Relaxed surfaces of ZnRh2Pd2In3 (Pn-3m)

Miller indices refer to the conventional cell with roughly a = 6.3 Å. A slab's termination, or an adsorbate's site, needn't be the most stable one. Unless it was free, the lattice is the bulk crystal's, which may come from another functional.

A (110) slab (18 In, 12 Pd, 12 Rh and 6 Zn atoms), relaxed in r2SCAN+rVV10 with the first 16 atoms held:
48
Lattice="6.3432 0 0 0 8.9706 0 0 0 25.5533" pbc="T T F"
In 0 0 11.655
Zn 3.172 0 11.655
Pd 1.586 2.243 11.655
Rh 4.757 2.243 11.655
Zn 0 4.485 11.655
In 3.172 4.485 11.655
Pd 1.586 6.728 11.655
Rh 4.757 6.728 11.655
Rh 1.586 0 13.898
Pd 4.757 0 13.898
In 0 2.243 13.898
In 3.172 2.243 13.898
Rh 1.586 4.485 13.898
Pd 4.757 4.485 13.898
In 0 6.728 13.898
In 3.172 6.728 13.898
In 3.214 0 6.9
In 6.301 4.485 6.9
Zn 6.308 0 7.247
Zn 3.206 4.485 7.247
Pd 1.586 2.243 7.25
Rh 4.757 2.243 7.311
Pd 1.586 6.728 7.25
Rh 4.757 6.728 7.311
In 0.007 2.244 9.409
In 3.164 2.242 9.409
In 0.007 6.727 9.409
In 3.164 6.729 9.409
Rh 1.605 0 9.468
Pd 4.718 0 9.458
Rh 1.567 4.485 9.468
Pd 4.797 4.485 9.458
Zn 0.003 0 16.074
In 3.179 0 16.137
Pd 1.586 2.243 16.128
Rh 4.757 2.243 16.112
Zn 3.169 4.485 16.074
In 6.336 4.485 16.137
Pd 1.586 6.728 16.128
Rh 4.757 6.728 16.112
Rh 1.505 0 18.167
Pd 4.858 0 18.207
Rh 1.666 4.485 18.167
Pd 4.656 4.485 18.207
In 3.147 2.207 18.565
In 0.024 2.278 18.565
In 0.024 6.693 18.565
In 3.147 6.763 18.565

A (321) slab (42 In, 28 Pd, 28 Rh and 14 Zn atoms), relaxed in r2SCAN+rVV10 with the first 48 atoms held:
112
Lattice="10.9867 0 0 3.6622 13.7029 0 0 0 27.0547" pbc="T T F"
Pd 0.916 0.489 11.408
In 3.662 0.489 11.408
Rh 6.409 0.489 11.408
In 9.156 0.489 11.408
Rh 2.747 7.341 11.408
In 5.493 7.341 11.408
Pd 8.24 7.341 11.408
In 10.987 7.341 11.408
In 3.662 4.894 12.256
Rh 6.409 4.894 12.256
In 9.156 4.894 12.256
Pd 11.902 4.894 12.256
Zn 5.493 11.745 12.256
Pd 8.24 11.745 12.256
Zn 10.987 11.745 12.256
Rh 13.733 11.745 12.256
In 1.831 2.447 13.104
Pd 4.578 2.447 13.104
In 7.324 2.447 13.104
Rh 10.071 2.447 13.104
In 3.662 9.298 13.104
Rh 6.409 9.298 13.104
In 9.156 9.298 13.104
Pd 11.902 9.298 13.104
In 0 0 13.951
Rh 2.747 0 13.951
In 5.493 0 13.951
Pd 8.24 0 13.951
Zn 1.831 6.851 13.951
Pd 4.578 6.851 13.951
Zn 7.324 6.851 13.951
Rh 10.071 6.851 13.951
Rh 2.747 4.404 14.799
In 5.493 4.404 14.799
Pd 8.24 4.404 14.799
In 10.987 4.404 14.799
Pd 4.578 11.256 14.799
In 7.324 11.256 14.799
Rh 10.071 11.256 14.799
In 12.818 11.256 14.799
Pd 0.916 1.958 15.646
Zn 3.662 1.958 15.646
Rh 6.409 1.958 15.646
Zn 9.156 1.958 15.646
Rh 2.747 8.809 15.646
In 5.493 8.809 15.646
Pd 8.24 8.809 15.646
In 10.987 8.809 15.646
Pd 4.76 12.61 7.485
Zn 7.528 12.584 7.493
Rh 10.199 12.592 7.496
Zn 12.926 12.596 7.48
In 5.539 10.034 7.78
In 11.09 10.1 7.781
Pd 8.324 10.144 8.146
Rh 2.819 10.219 8.203
In 7.35 1.131 8.675
In 1.81 1.214 8.716
Zn 3.74 7.837 8.915
Zn 9.196 7.765 8.918
Rh 10.065 0.899 8.993
Pd 4.578 0.975 8.97
Rh 6.461 7.827 9.011
Pd 11.957 7.795 8.954
In 7.347 5.314 9.423
In 1.805 5.245 9.455
Pd 4.575 5.417 9.777
Rh 10.066 5.428 9.828
In 3.667 12.216 9.78
Rh 6.395 12.225 9.826
In 9.159 12.209 9.783
Pd 11.866 12.199 9.838
Zn 10.943 2.968 10.419
Zn 5.44 2.969 10.5
Pd 8.244 2.961 10.499
Rh 2.748 2.954 10.564
Pd 4.602 9.81 10.599
In 7.317 9.79 10.57
Rh 10.084 9.788 10.611
In 12.808 9.765 10.576
Rh 6.475 6.365 16.432
Pd 11.967 6.362 16.477
In 5.496 13.227 16.478
Pd 8.233 13.253 16.475
In 10.997 13.25 16.472
Rh 13.731 13.253 16.461
In 3.732 6.321 16.687
In 9.228 6.318 16.794
Pd 4.54 3.764 17.23
Rh 10.034 3.759 17.177
Zn 3.661 10.836 17.206
Zn 9.161 10.839 17.19
Rh 6.418 10.789 17.276
Pd 11.917 10.81 17.275
In 1.796 3.95 17.548
In 7.32 3.996 17.529
Rh 2.77 1.474 17.99
Pd 8.265 1.507 18.039
Pd 4.524 8.505 18.089
Rh 10.028 8.566 18.064
In 7.295 8.192 18.32
In 5.488 1.524 18.426
In 11.006 1.581 18.413
In 12.756 8.233 18.355
Rh 10.009 12.7 18.822
Pd 4.504 12.747 18.875
In 7.274 12.91 19.216
In 12.731 12.881 19.223
Pd 8.209 10.426 19.471
Rh 13.698 10.437 19.456
In 5.364 10.364 19.881
In 10.928 10.366 19.89

A (111) slab (18 In, 12 Pd, 12 Rh and 6 Zn atoms), relaxed in r2SCAN+rVV10 with the first 20 atoms held:
48
Lattice="8.9706 0 0 4.4853 7.7688 0 0 0 25.3267" pbc="T T F"
Pd 0 0 10.832
Pd 4.485 0 10.832
Pd 2.243 3.884 10.832
Pd 6.728 3.884 10.832
In 2.243 1.295 11.748
In 6.728 1.295 11.748
In 4.485 5.179 11.748
Zn 8.971 5.179 11.748
Rh 4.485 2.59 12.663
Rh 8.971 2.59 12.663
Rh 6.728 6.474 12.663
Rh 11.213 6.474 12.663
Zn 0 0 13.579
In 4.485 0 13.579
In 2.243 3.884 13.579
In 6.728 3.884 13.579
Pd 2.243 1.295 14.494
Pd 6.728 1.295 14.494
Pd 4.485 5.179 14.494
Pd 8.971 5.179 14.494
Pd 8.998 2.486 7.465
Pd 6.652 6.549 7.465
In 6.653 3.841 7.879
In 4.484 0.124 7.968
In 2.35 3.821 7.968
Zn 0.006 0.003 8.153
Rh 2.252 1.3 9.062
Rh 6.687 1.339 9.066
Rh 4.503 5.122 9.066
Rh 8.979 5.184 9.098
In 11.23 6.484 9.66
Zn 4.485 2.589 9.834
In 8.965 2.624 9.987
In 6.755 6.452 9.987
Zn 4.477 2.585 15.249
In 11.241 6.49 15.337
In 8.961 2.606 15.611
In 6.737 6.458 15.611
Rh 0.011 0.006 16.21
Rh 6.67 3.851 16.248
Rh 4.492 0.022 16.259
Rh 2.265 3.879 16.259
Zn 8.979 5.184 17.091
In 2.213 1.278 17.351
In 6.782 1.289 17.433
In 4.507 5.229 17.433
Pd 4.481 2.587 17.679
Pd 11.078 6.396 17.867

A (211) slab (24 In, 16 Pd, 16 Rh and 8 Zn atoms), relaxed in r2SCAN+rVV10:
64
Lattice="8.9706 0 0 0 10.9867 0 0 0 24.6984" pbc="T T F"
In 6.698 7.406 7.15
In 6.693 1.847 7.154
Pd 6.613 4.631 7.518
Rh 6.645 10.112 7.54
In 0.092 5.452 8.28
In 0.062 10.977 8.286
Zn 4.512 0.027 8.583
Rh 4.617 2.682 8.641
Zn 4.437 5.483 8.582
Pd 4.552 8.174 8.589
Rh 8.871 2.671 8.674
Pd 8.918 8.143 8.657
In 2.273 3.667 9.362
In 2.262 9.158 9.484
Pd 2.227 0.935 9.681
Rh 2.219 6.417 9.728
Pd 6.789 0.852 9.889
In 6.748 3.599 9.925
Rh 6.752 6.349 9.858
In 6.746 9.09 9.905
Pd 0.055 4.593 11.008
Rh 0.042 10.084 11.041
Zn 0.028 1.817 11.069
In 4.467 1.794 11.1
Pd 4.446 4.536 11.099
In 4.473 7.287 11.083
Zn 8.964 7.296 11.081
Rh 4.452 10.036 11.098
Rh 2.217 2.826 12.243
Pd 2.219 8.326 12.248
In 2.237 0.064 12.28
In 2.232 5.552 12.272
In 6.723 5.429 12.418
In 6.717 10.928 12.427
Rh 6.702 2.668 12.456
Pd 6.704 8.154 12.45
Pd 8.931 0.957 13.599
Zn 4.513 3.677 13.629
In 8.952 3.7 13.599
Rh 8.937 6.445 13.6
Zn 4.478 9.184 13.617
In 8.958 9.193 13.615
Pd 4.54 0.901 13.69
Rh 4.528 6.396 13.657
In 2.263 1.895 14.774
Pd 2.304 4.641 14.81
In 2.261 7.39 14.793
Rh 2.267 10.131 14.841
Pd 6.712 4.558 15.018
Rh 6.705 10.063 14.97
In 6.747 7.322 15.215
In 6.759 1.826 15.336
Rh 4.385 2.823 16.024
Pd 4.433 8.337 16.042
Zn 8.922 0.01 16.117
Rh 0.132 2.811 16.058
Zn 0.026 5.467 16.115
Pd 0.067 8.307 16.109
In 4.578 0.041 16.418
In 4.547 5.503 16.413
Pd 2.128 0.863 17.181
Rh 2.16 6.368 17.158
In 2.207 3.646 17.544
In 2.213 9.074 17.549
